Relaxed structures: Im-3m Li(100) on P4/mmm MnGa(001)

5 cells of Li(100) on 8 of MnGa(001), with [012] along [110]; the film is strained by +0.7% and +0.7% in the plane and −1.0% along its normal. The learned potential PET-MAD placed the film on the substrate, for up to three pairs of terminations. DFT then relaxed up to 6 Å on each side of the interface, with the rest of the substrate held and the rest of the film rigid, and the same atoms of each slab alone.

The interface (Ga32Li35Mn32), relaxed in r2SCAN+rVV10:
99
Lattice="5.5319 5.5319 0 -5.5319 5.5319 0 0 0 38.4" pbc="T T F"
Mn 0 0 6.993
Mn -2.766 2.766 6.993
Mn 0 2.766 6.993
Mn 2.766 2.766 6.993
Mn -2.766 5.532 6.993
Mn 0 5.532 6.993
Mn 2.766 5.532 6.993
Mn 0 8.298 6.993
Ga -1.383 1.383 8.814
Ga 1.383 1.383 8.814
Ga -4.149 4.149 8.814
Ga -1.383 4.149 8.814
Ga 1.383 4.149 8.814
Ga 4.149 4.149 8.814
Ga -1.383 6.915 8.814
Ga 1.383 6.915 8.814
Mn 0 0 10.635
Mn -2.766 2.766 10.635
Mn 0 2.766 10.635
Mn 2.766 2.766 10.635
Mn -2.766 5.532 10.635
Mn 0 5.532 10.635
Mn 2.766 5.532 10.635
Mn 0 8.298 10.635
Ga -1.383 1.383 12.456
Ga 1.383 1.383 12.456
Ga -4.149 4.149 12.456
Ga -1.383 4.149 12.456
Ga 1.383 4.149 12.456
Ga 4.149 4.149 12.456
Ga -1.383 6.915 12.456
Ga 1.383 6.915 12.456
Mn 0 0 14.276
Mn -2.766 2.766 14.276
Mn 0 2.766 14.276
Mn 2.766 2.766 14.276
Mn -2.766 5.532 14.276
Mn 0 5.532 14.276
Mn 2.766 5.532 14.276
Mn 0 8.298 14.276
Ga -1.383 1.383 16.094
Ga 1.384 1.383 16.093
Ga -4.149 4.149 16.094
Ga -1.383 4.149 16.094
Ga 1.383 4.149 16.094
Ga -1.383 6.915 16.092
Ga 1.382 6.915 16.094
Ga -1.383 9.68 16.093
Mn 0.002 2.768 17.905
Mn -5.529 5.53 17.905
Mn -2.764 5.536 17.911
Mn -0.003 5.534 17.911
Mn 2.765 5.529 17.906
Mn -2.762 8.296 17.911
Mn -0.002 8.294 17.911
Mn 2.763 8.299 17.906
Ga -1.382 1.381 19.732
Ga 1.384 4.148 19.758
Ga -1.387 4.159 19.757
Ga -4.14 6.918 19.761
Ga -1.384 6.915 19.791
Ga 1.373 6.91 19.759
Ga -1.379 9.67 19.762
Ga 1.381 9.681 19.758
Li -0.004 0.024 21.585
Li -0.023 2.763 21.573
Li 2.791 5.535 21.577
Li 2.768 8.277 21.565
Li 2.76 2.78 21.698
Li -2.782 5.529 21.686
Li -0.002 5.514 21.684
Li 0.016 8.295 21.696
Li -4.13 4.162 24.023
Li 1.363 4.189 24.022
Li 0.779 1.524 24.14
Li -1.497 3.542 24.099
Li 4.272 4.7 24.136
Li 1.98 6.818 24.103
Li -1.4 6.876 24.282
Li 2.998 3.561 26.37
Li -0.321 4.667 26.37
Li -3.64 5.774 26.37
Li 4.105 6.88 26.37
Li 0.786 7.986 26.37
Li 0.786 2.456 28.039
Li -2.533 3.563 28.039
Li 1.892 5.775 28.039
Li -1.427 6.882 28.039
Li -0.321 10.201 28.039
Li 3.001 3.567 29.691
Li -0.318 4.673 29.691
Li -3.637 5.779 29.691
Li 4.107 6.886 29.691
Li 0.788 7.992 29.691
Li 0.789 2.459 31.521
Li -2.531 3.566 31.521
Li 1.895 5.779 31.521
Li -1.424 6.885 31.521
Li -0.318 10.204 31.521

The strained slab of Im-3m Li(100) alone (Li35), relaxed in r2SCAN+rVV10:
35
Lattice="5.5319 5.5319 0 -5.5319 5.5319 0 0 0 24" pbc="T T F"
Li 0.775 2.454 6.66
Li -2.544 3.561 6.66
Li 1.882 5.773 6.66
Li -1.438 6.88 6.66
Li -0.331 10.199 6.66
Li 2.988 3.559 8.573
Li -0.332 4.666 8.573
Li -3.651 5.772 8.573
Li 4.094 6.878 8.573
Li 0.775 7.985 8.573
Li 0.774 2.452 10.331
Li -2.545 3.558 10.331
Li 1.881 5.771 10.331
Li -1.438 6.878 10.331
Li -0.332 10.197 10.331
Li 2.987 3.557 12.001
Li -0.332 4.664 12.001
Li -3.651 5.77 12.001
Li 4.093 6.877 12.001
Li 0.774 7.983 12.001
Li 0.774 2.453 13.67
Li -2.545 3.559 13.67
Li 1.881 5.772 13.67
Li -1.439 6.878 13.67
Li -0.332 10.197 13.67
Li 2.99 3.563 15.322
Li -0.33 4.67 15.322
Li -3.649 5.776 15.322
Li 4.096 6.882 15.322
Li 0.777 7.989 15.322
Li 0.777 2.456 17.152
Li -2.542 3.562 17.152
Li 1.884 5.775 17.152
Li -1.436 6.882 17.152
Li -0.329 10.201 17.152

The interface (Ga32Li35Mn32), relaxed in r2SCAN+rVV10:
99
Lattice="5.5319 5.5319 0 -5.5319 5.5319 0 0 0 38.4" pbc="T T F"
Ga -1.383 1.383 6.911
Ga 1.383 1.383 6.911
Ga -4.149 4.149 6.911
Ga -1.383 4.149 6.911
Ga 1.383 4.149 6.911
Ga 4.149 4.149 6.911
Ga -1.383 6.915 6.911
Ga 1.383 6.915 6.911
Mn 0 0 8.732
Mn -2.766 2.766 8.732
Mn 0 2.766 8.732
Mn 2.766 2.766 8.732
Mn -2.766 5.532 8.732
Mn 0 5.532 8.732
Mn 2.766 5.532 8.732
Mn 0 8.298 8.732
Ga -1.383 1.383 10.553
Ga 1.383 1.383 10.553
Ga -4.149 4.149 10.553
Ga -1.383 4.149 10.553
Ga 1.383 4.149 10.553
Ga 4.149 4.149 10.553
Ga -1.383 6.915 10.553
Ga 1.383 6.915 10.553
Mn 0 0 12.373
Mn -2.766 2.766 12.373
Mn 0 2.766 12.373
Mn 2.766 2.766 12.373
Mn -2.766 5.532 12.373
Mn 0 5.532 12.373
Mn 2.766 5.532 12.373
Mn 0 8.298 12.373
Ga -1.383 1.383 14.194
Ga 1.383 1.383 14.194
Ga -4.149 4.149 14.194
Ga -1.383 4.149 14.194
Ga 1.383 4.149 14.194
Ga 4.149 4.149 14.194
Ga -1.383 6.915 14.194
Ga 1.383 6.915 14.194
Mn 0 0 16
Mn -2.766 2.766 16.004
Mn 0.001 2.765 16.006
Mn 2.766 2.766 16.004
Mn -2.767 5.531 16.005
Mn 0 5.532 16.013
Mn 2.767 5.533 16.006
Mn -0.001 8.299 16.006
Ga -1.38 1.382 17.813
Ga -1.385 4.146 17.811
Ga 1.387 4.147 17.812
Ga -4.152 4.151 17.813
Ga 4.151 4.152 17.813
Ga -4.15 6.912 17.813
Ga -1.387 6.917 17.811
Ga 1.385 6.919 17.812
Mn -0.001 5.533 19.639
Mn 0.001 0.001 19.685
Mn -2.766 2.768 19.664
Mn 0.001 2.758 19.662
Mn -2.773 5.532 19.665
Mn 2.774 5.534 19.661
Mn -2.765 8.297 19.664
Mn -0.001 8.307 19.663
Li -1.351 4.141 21.774
Li 1.391 4.181 21.756
Li -1.385 6.877 21.777
Li 1.349 6.925 21.76
Li -1.389 1.396 21.883
Li 4.134 4.151 21.883
Li -4.133 6.926 21.891
Li 1.386 9.67 21.897
Li 2.789 2.79 24.177
Li 2.783 8.265 24.181
Li 0.14 3.383 24.271
Li -2.168 5.397 24.309
Li 2.115 5.65 24.256
Li -0.112 7.74 24.274
Li -0.019 0.052 24.446
Li -1.107 2.289 26.505
Li 3.318 4.502 26.505
Li -0.001 5.608 26.505
Li -3.32 6.715 26.505
Li 1.106 8.927 26.505
Li -0.001 0.078 28.173
Li 1.106 3.397 28.173
Li -2.213 4.503 28.173
Li 2.212 6.716 28.173
Li -1.107 7.823 28.173
Li -1.104 2.295 29.825
Li 3.321 4.508 29.825
Li 0.002 5.614 29.825
Li -3.317 6.721 29.825
Li 1.108 8.933 29.825
Li 0.002 0.081 31.655
Li 1.109 3.401 31.655
Li -2.21 4.507 31.655
Li 2.215 6.72 31.655
Li -1.104 7.826 31.655
